Relaxed structures from a DFT study of the gas-phase ligand exchange SiCl(CH3)3 + AlH3 → SiHCl(CH3)2 + AlH2(CH3)

They can include metastable forms and fragments. Learned potentials proposed many of the starting structures.

A free molecule (2 C, 1 Cl, 7 H and 1 Si atoms, singlet), relaxed in ωB97X-D3(BJ):
11
pbc="F F F"
C 0.542 -1.489 0.023
H 0.375 -1.793 -1.024
H 1.608 -1.247 0.148
H 0.304 -2.345 0.673
Si -0.515 -0.021 0.446
H -1.956 -0.361 0.337
C -0.109 1.465 -0.594
H -0.725 2.33 -0.303
H 0.95 1.742 -0.475
H -0.294 1.251 -1.659
Cl -0.18 0.468 2.429
